Relaxed point defects in AgBe2GaTe4 (I-4)

Each is one defect in a periodic cell, named by the atoms that it adds and removes. Nearby atoms may have rearranged, and its site needn't be the most stable one. Unless it was free, the lattice is the bulk crystal's, which may come from another functional.

One interstitial H atom (Ag6Be12Ga6HTe24, charge +1), loosely relaxed in r2SCAN:
49
Lattice="2.9869 -8.9608 -5.8954 2.9869 8.9608 -5.8954 8.9608 -2.9869 5.8954" pbc="T T T"
Be 5.973 -2.957 -8.867
Te 7.252 -4.497 -7.402
Te 4.677 -1.434 -7.419
Te 10.651 -1.441 -7.427
Te 7.271 1.459 -7.419
Te 4.674 4.518 -7.425
Be 5.953 -5.963 -5.924
Ag 8.977 -2.986 -5.937
Be 5.986 0.011 -5.933
Te 10.524 1.305 -4.468
Te 7.425 4.692 -4.459
Te 7.394 -7.212 -4.391
Te 4.521 -4.664 -4.437
Te 10.492 -4.658 -4.412
Te 7.428 -1.297 -4.445
Te 13.406 -1.299 -4.443
Te 4.513 1.293 -4.447
Te 4.523 7.279 -4.436
Be 9.05 -0.059 -3.06
Ga 5.859 3.088 -3.076
Ga 5.957 -8.959 -2.965
Be 2.991 -5.971 -2.985
Ga 5.998 -3.005 -2.996
Ga 11.972 -2.974 -2.983
Be 2.965 0.022 -2.984
Be 8.98 -5.958 -2.948
Te 7.795 1.684 -1.687
Te 4.256 -1.568 -1.582
Te 10.267 -7.503 -1.516
Te 7.666 -4.426 -1.516
Te 10.272 -1.54 -1.533
Te 1.685 1.534 -1.514
Te 10.237 4.399 -1.53
H 6.679 0.555 -0.998
Be 8.983 -8.967 -0.042
Ag 5.974 -5.971 -0.045
Ag 11.955 -5.96 -0.039
Be 2.967 -2.979 -0.04
Be 8.981 -2.987 -0.041
Ag 11.944 -0.001 -0.047
Be 8.99 3.012 0.08
Ag 5.649 -0.296 0.316
Te 10.413 -4.284 1.46
Te 7.572 -1.716 1.503
Te 10.43 1.676 1.484
Ga 8.979 -5.984 2.91
Be 5.967 -2.988 2.934
Ga 8.974 0.02 2.955
Ag 8.945 -3.004 5.85

One interstitial H atom (Ag6Be12Ga6HTe24, charge -1), loosely relaxed in r2SCAN:
49
Lattice="2.9869 -8.9608 -5.8954 2.9869 8.9608 -5.8954 8.9608 -2.9869 5.8954" pbc="T T T"
Be 6.01 -2.958 -8.817
Te 7.287 -4.509 -7.356
Te 4.703 -1.424 -7.357
Te 10.645 -1.448 -7.353
Te 7.295 1.467 -7.358
Te 4.682 4.546 -7.389
Ag 3.045 -8.882 -5.928
Be 5.932 -5.975 -5.922
Be 5.998 0.028 -5.851
Ag 3.012 2.985 -5.896
Be 5.963 6.004 -5.873
Ag 8.951 -2.981 -5.836
Ag 3.046 -2.904 -5.796
Be 11.922 -0.022 -5.81
Te 7.374 -7.276 -4.394
Te 4.548 -4.659 -4.365
Te 10.566 -4.671 -4.414
Te 7.411 -1.281 -4.353
Te 13.398 -1.312 -4.353
Te 4.533 1.315 -4.369
Te 10.475 1.324 -4.373
Te 7.415 4.687 -4.394
Te 4.522 7.307 -4.384
Be 9.622 -6.776 -3.5
Ga 5.991 -8.954 -2.926
Be 3.01 -5.961 -2.931
Ga 11.945 -2.991 -2.902
Be 8.953 0.025 -2.915
Be 2.911 0.083 -2.906
Ga 5.98 3.009 -2.926
Be 8.952 5.984 -2.937
Ga 5.963 -2.965 -2.84
Te 1.612 1.671 -1.585
Te 7.677 -4.366 -1.532
Te 4.196 -1.504 -1.518
Te 10.254 -1.519 -1.464
Te 7.687 1.584 -1.468
Te 10.311 4.485 -1.513
Te 10.251 -7.476 -1.268
Ag 5.91 0.008 -0.077
Ag 6.025 -5.898 -0.036
Be 8.876 -2.958 0
Be 9.06 3.061 -0.006
Te 10.377 -4.215 1.493
Te 7.429 -1.691 1.479
Te 10.492 1.751 1.484
H 7.522 1.323 1.721
Ga 8.68 0.269 2.772
Ga 8.979 -5.943 2.934
